Relaxed crystal structures

Zr5Sn3C (P63/mcm), relaxed in PBE:
{"group": "P6_3/mcm", "cell": {"a": 8.506, "c": 5.85}, "sites": [["Zr", "4d", "1/3", "2/3", 0], ["Zr", "6g", 0.2183, 0, 0.25], ["Sn", "6g", 0.5958, 0, 0.25], ["C", "2b", 0, 0, 0]]}

Ti5CuSn3 (P63/mcm), relaxed in PBE:
{"group": "P6_3/mcm", "cell": {"a": 8.216, "c": 5.554}, "sites": [["Ti", "4d", "1/3", "2/3", 0], ["Ti", "6g", 0.2675, 0, 0.25], ["Sn", "6g", 0.6162, 0, 0.25], ["Cu", "2b", 0, 0, 0]]}

Ti5ZnSb3 (P63/mcm), relaxed in PBE:
{"group": "P6_3/mcm", "cell": {"a": 8.207, "c": 5.538}, "sites": [["Ti", "4d", "1/3", "2/3", 0], ["Ti", "6g", 0.2718, 0, 0.25], ["Sb", "6g", 0.6165, 0, 0.25], ["Zn", "2b", 0, 0, 0]]}

Ti2V3ZnSb3 (P63/mcm), relaxed in PBE:
{"group": "P6_3/mcm", "cell": {"a": 8.039, "c": 5.412}, "sites": [["Ti", "4d", "1/3", "2/3", 0], ["V", "6g", 0.2769, 0, 0.25], ["Sb", "6g", 0.6197, 0, 0.25], ["Zn", "2b", 0, 0, 0]]}

Ti5Ga4 (P63/mcm), relaxed in PBE:
{"group": "P6_3/mcm", "cell": {"a": 7.88, "c": 5.414}, "sites": [["Ti", "4d", "1/3", "2/3", 0], ["Ti", "6g", 0.2865, 0, 0.25], ["Ga", "6g", 0.6228, 0, 0.25], ["Ga", "2b", 0, 0, 0]]}

Sc2Ti3CuSn3 (P63/mcm), relaxed in PBE:
{"group": "P6_3/mcm", "cell": {"a": 8.332, "c": 5.848}, "sites": [["Sc", "4d", "1/3", "2/3", 0], ["Ti", "6g", 0.2603, 0, 0.25], ["Sn", "6g", 0.6194, 0, 0.25], ["Cu", "2b", 0, 0, 0]]}

Zr3V2ZnSb3 (P63/mcm), relaxed in PBE:
{"group": "P6_3/mcm", "cell": {"a": 8.437, "c": 5.621}, "sites": [["V", "4d", "1/3", "2/3", 0], ["Zr", "6g", 0.2705, 0, 0.25], ["Sb", "6g", 0.6089, 0, 0.25], ["Zn", "2b", 0, 0, 0]]}

Zr3VSb5 (P63/mcm), relaxed in PBE:
{"group": "P6_3/mcm", "cell": {"a": 8.932, "c": 5.87}, "sites": [["Sb", "4d", "1/3", "2/3", 0], ["Sb", "6g", 0.2699, 0, 0.25], ["Zr", "6g", 0.6208, 0, 0.25], ["V", "2b", 0, 0, 0]]}

Ti5ZnIn3 (P63/mcm), relaxed in PBE:
{"group": "P6_3/mcm", "cell": {"a": 8.272, "c": 5.627}, "sites": [["Ti", "4d", "1/3", "2/3", 0], ["Ti", "6g", 0.2783, 0, 0.25], ["In", "6g", 0.6223, 0, 0.25], ["Zn", "2b", 0, 0, 0]]}

Ti5CuIn3 (P63/mcm), relaxed in PBE:
{"group": "P6_3/mcm", "cell": {"a": 8.249, "c": 5.6}, "sites": [["Ti", "4d", "1/3", "2/3", 0], ["Ti", "6g", 0.2717, 0, 0.25], ["In", "6g", 0.6195, 0, 0.25], ["Cu", "2b", 0, 0, 0]]}

Ti5In3Ga (P63/mcm), relaxed in PBE:
{"group": "P6_3/mcm", "cell": {"a": 8.301, "c": 5.619}, "sites": [["Ti", "4d", "1/3", "2/3", 0], ["Ti", "6g", 0.2661, 0, 0.25], ["In", "6g", 0.6139, 0, 0.25], ["Ga", "2b", 0, 0, 0]]}

Ti5Hg3Ga (P63/mcm), relaxed in PBE:
{"group": "P6_3/mcm", "cell": {"a": 8.295, "c": 5.487}, "sites": [["Ti", "4d", "1/3", "2/3", 0], ["Ti", "6g", 0.2717, 0, 0.25], ["Hg", "6g", 0.6116, 0, 0.25], ["Ga", "2b", 0, 0, 0]]}

La3VAs5 (P63/mcm), relaxed in PBE:
{"group": "P6_3/mcm", "cell": {"a": 8.978, "c": 5.943}, "sites": [["As", "4d", "1/3", "2/3", 0], ["As", "6g", 0.2374, 0, 0.25], ["La", "6g", 0.6219, 0, 0.25], ["V", "2b", 0, 0, 0]]}

Sc3V2Ga4 (P63/mcm), relaxed in PBE:
{"group": "P6_3/mcm", "cell": {"a": 8.121, "c": 5.545}, "sites": [["V", "4d", "1/3", "2/3", 0], ["Sc", "6g", 0.2944, 0, 0.25], ["Ga", "6g", 0.6234, 0, 0.25], ["Ga", "2b", 0, 0, 0]]}

Sc3Ti2Ga4 (P63/mcm), relaxed in PBE:
{"group": "P6_3/mcm", "cell": {"a": 8.194, "c": 5.677}, "sites": [["Ti", "4d", "1/3", "2/3", 0], ["Sc", "6g", 0.2944, 0, 0.25], ["Ga", "6g", 0.6255, 0, 0.25], ["Ga", "2b", 0, 0, 0]]}
